Relaxed crystal structures

Bi2(CO3)F4 (Ama2), relaxed in rev-vdW-DF2:
{"group": "Ama2", "cell": {"a": 17.284, "b": 7.759, "c": 3.923}, "sites": [["Bi", "8c", 0.1048, 0.2628, 0], ["C", "4b", 0.25, 0.7062, 0.1613], ["O", "4b", 0.25, 0.8006, 0.4336], ["O", "8c", 0.1841, 0.6584, 1.0374], ["F", "8c", 0.1035, -0.028, 0.0352], ["F", "8c", 0.0323, 0.6652, 0.038]]}

Ba5BiC6H6TeIF10 (P3), relaxed in rev-vdW-DF2:
{"group": "P3", "cell": {"a": 4.367, "c": 30.47}, "sites": [["Ba", "1a", 0, 0, 0], ["Ba", "1b", "1/3", "2/3", 0.117], ["Ba", "1c", "2/3", "1/3", 0.2346], ["Ba", "1a", 0, 0, 0.3522], ["Ba", "1b", "1/3", "2/3", 0.4692], ["F", "1c", "2/3", "1/3", 0.9728], ["F", "1b", "1/3", "2/3", 0.0296], ["F", "1a", 0, 0, 0.0865], ["F", "1c", "2/3", "1/3", 0.1461], ["F", "1b", "1/3", "2/3", 0.2048], ["F", "1a", 0, 0, 0.2637], ["F", "1c", "2/3", "1/3", 0.3224], ["F", "1b", "1/3", "2/3", 0.382], ["F", "1a", 0, 0, 0.4389], ["F", "1c", "2/3", "1/3", 0.4964], ["I", "1b", "1/3", "2/3", 0.5954], ["Bi", "1c", "2/3", "1/3", 0.6635], ["Te", "1a", 0, 0, 0.7202], ["H", "3d", 0.334, 0, 0.8132], ["C", "3d", 0.3334, 0, 0.8498], ["C", "3d", 0.6667, -0.0001, 0.8649], ["H", "3d", 0.6651, 0.0016, 0.9015]]}

Ba3BiC3H3TeIF6 (P3), relaxed in rev-vdW-DF2:
{"group": "P3", "cell": {"a": 4.371, "c": 41.072}, "sites": [["Ba", "1a", 0, 0, 0], ["Ba", "1b", "1/3", "2/3", 0.0868], ["Ba", "1c", "2/3", "1/3", 0.1741], ["Ba", "1a", 0, 0, 0.2613], ["Ba", "1b", "1/3", "2/3", 0.3486], ["Ba", "1c", "2/3", "1/3", 0.4354], ["F", "1c", "2/3", "1/3", 0.9798], ["F", "1b", "1/3", "2/3", 0.0219], ["F", "1a", 0, 0, 0.0641], ["F", "1c", "2/3", "1/3", 0.1083], ["F", "1b", "1/3", "2/3", 0.1519], ["F", "1a", 0, 0, 0.1956], ["F", "1c", "2/3", "1/3", 0.239], ["F", "1b", "1/3", "2/3", 0.2828], ["F", "1a", 0, 0, 0.3263], ["F", "1c", "2/3", "1/3", 0.3705], ["F", "1b", "1/3", "2/3", 0.4128], ["F", "1a", 0, 0, 0.4553], ["I", "1c", "2/3", "1/3", 0.5294], ["Bi", "1a", 0, 0, 0.5801], ["Te", "1b", "1/3", "2/3", 0.6222], ["I", "1c", "2/3", "1/3", 0.6989], ["Bi", "1a", 0, 0, 0.7499], ["Te", "1b", "1/3", "2/3", 0.792], ["H", "3d", 0.3332, 0.0008, 0.8612], ["C", "3d", 0.3333, 0.0001, 0.8884], ["C", "3d", 0.6666, -0.0001, 0.8996], ["H", "3d", 0.6649, 0.0015, 0.9267]]}

Ba3BiC3H3TeIF6 (P3), no spin, relaxed in rev-vdW-DF2:
{"group": "P3", "cell": {"a": 4.373, "c": 40.603}, "sites": [["Ba", "1a", 0, 0, 0], ["Ba", "1b", "1/3", "2/3", 0.0878], ["Ba", "1c", "2/3", "1/3", 0.1761], ["Ba", "1a", 0, 0, 0.2643], ["Ba", "1b", "1/3", "2/3", 0.3526], ["Ba", "1c", "2/3", "1/3", 0.4403], ["F", "1c", "2/3", "1/3", 0.9795], ["F", "1b", "1/3", "2/3", 0.0221], ["F", "1a", 0, 0, 0.0648], ["F", "1c", "2/3", "1/3", 0.1095], ["F", "1b", "1/3", "2/3", 0.1536], ["F", "1a", 0, 0, 0.1979], ["F", "1c", "2/3", "1/3", 0.2418], ["F", "1b", "1/3", "2/3", 0.286], ["F", "1a", 0, 0, 0.3301], ["F", "1c", "2/3", "1/3", 0.3748], ["F", "1b", "1/3", "2/3", 0.4175], ["F", "1a", 0, 0, 0.4595], ["I", "1b", "1/3", "2/3", 0.5236], ["Bi", "1c", "2/3", "1/3", 0.5751], ["Te", "1a", 0, 0, 0.6177], ["I", "1b", "1/3", "2/3", 0.6953], ["Bi", "1c", "2/3", "1/3", 0.7469], ["Te", "1a", 0, 0, 0.7894], ["H", "3d", 0.3339, 0, 0.8595], ["C", "3d", 0.3334, 0, 0.887], ["C", "3d", 0.6667, -0.0001, 0.8983], ["H", "3d", 0.6652, 0.0016, 0.9258]]}

Ba8Bi3C6H6Te3I4F15 (P3), relaxed in rev-vdW-DF2:
{"group": "P3", "cell": {"a": 4.387, "c": 56.53}, "sites": [["Ba", "1a", 0, 0, 0], ["Ba", "1b", "1/3", "2/3", 0.0635], ["Ba", "1c", "2/3", "1/3", 0.1268], ["Ba", "1a", 0, 0, 0.19], ["Ba", "1b", "1/3", "2/3", 0.2532], ["Ba", "1c", "2/3", "1/3", 0.3164], ["Ba", "1a", 0, 0, 0.3797], ["Ba", "1b", "1/3", "2/3", 0.4425], ["F", "1b", "1/3", "2/3", 0.0152], ["F", "1a", 0, 0, 0.0468], ["F", "1c", "2/3", "1/3", 0.0784], ["F", "1b", "1/3", "2/3", 0.1101], ["F", "1a", 0, 0, 0.1416], ["F", "1c", "2/3", "1/3", 0.1733], ["F", "1b", "1/3", "2/3", 0.2049], ["F", "1a", 0, 0, 0.2366], ["F", "1c", "2/3", "1/3", 0.2681], ["F", "1b", "1/3", "2/3", 0.2998], ["F", "1a", 0, 0, 0.3313], ["F", "1c", "2/3", "1/3", 0.3631], ["F", "1b", "1/3", "2/3", 0.395], ["F", "1a", 0, 0, 0.4257], ["F", "1c", "2/3", "1/3", 0.4548], ["H", "3d", 0.3345, 0.003, 0.494], ["C", "3d", 0.3332, -0.0001, 0.5138], ["C", "3d", 0.6666, -0.0002, 0.5219], ["H", "3d", 0.6665, -0.0008, 0.5416], ["I", "1c", "2/3", "1/3", 0.5917], ["Bi", "1a", 0, 0, 0.6289], ["Te", "1b", "1/3", "2/3", 0.6592], ["I", "1c", "2/3", "1/3", 0.7138], ["Bi", "1a", 0, 0, 0.7511], ["Te", "1b", "1/3", "2/3", 0.7814], ["I", "1c", "2/3", "1/3", 0.836], ["Bi", "1a", 0, 0, 0.8732], ["Te", "1b", "1/3", "2/3", 0.9035], ["I", "1c", "2/3", "1/3", 0.9604]]}

Ba9Bi4C6H6Te4I5F17 (P3), relaxed in rev-vdW-DF2:
{"group": "P3", "cell": {"a": 4.385, "c": 67.021}, "sites": [["Ba", "1a", 0, 0, 0], ["Ba", "1b", "1/3", "2/3", 0.0536], ["Ba", "1c", "2/3", "1/3", 0.1069], ["Ba", "1a", 0, 0, 0.1602], ["Ba", "1b", "1/3", "2/3", 0.2135], ["Ba", "1c", "2/3", "1/3", 0.2668], ["Ba", "1a", 0, 0, 0.3201], ["Ba", "1b", "1/3", "2/3", 0.3735], ["Ba", "1c", "2/3", "1/3", 0.4264], ["F", "1b", "1/3", "2/3", 0.0128], ["F", "1a", 0, 0, 0.0395], ["F", "1c", "2/3", "1/3", 0.0661], ["F", "1b", "1/3", "2/3", 0.0929], ["F", "1a", 0, 0, 0.1194], ["F", "1c", "2/3", "1/3", 0.1462], ["F", "1b", "1/3", "2/3", 0.1727], ["F", "1a", 0, 0, 0.1995], ["F", "1c", "2/3", "1/3", 0.2261], ["F", "1b", "1/3", "2/3", 0.2528], ["F", "1a", 0, 0, 0.2794], ["F", "1c", "2/3", "1/3", 0.3061], ["F", "1b", "1/3", "2/3", 0.3326], ["F", "1a", 0, 0, 0.3595], ["F", "1c", "2/3", "1/3", 0.3864], ["F", "1b", "1/3", "2/3", 0.4123], ["F", "1a", 0, 0, 0.4368], ["H", "3d", 0.3306, -0.0018, 0.4697], ["C", "3d", 0.3335, 0, 0.4864], ["C", "3d", 0.6667, -0.0001, 0.4933], ["H", "3d", 0.6667, -0.0006, 0.5099], ["I", "1c", "2/3", "1/3", 0.5521], ["Bi", "1a", 0, 0, 0.5834], ["Te", "1b", "1/3", "2/3", 0.6091], ["I", "1c", "2/3", "1/3", 0.6553], ["Bi", "1a", 0, 0, 0.6867], ["Te", "1b", "1/3", "2/3", 0.7123], ["I", "1c", "2/3", "1/3", 0.7584], ["Bi", "1a", 0, 0, 0.7898], ["Te", "1b", "1/3", "2/3", 0.8154], ["I", "1c", "2/3", "1/3", 0.8617], ["Bi", "1a", 0, 0, 0.8931], ["Te", "1b", "1/3", "2/3", 0.9187], ["I", "1c", "2/3", "1/3", 0.9666]]}
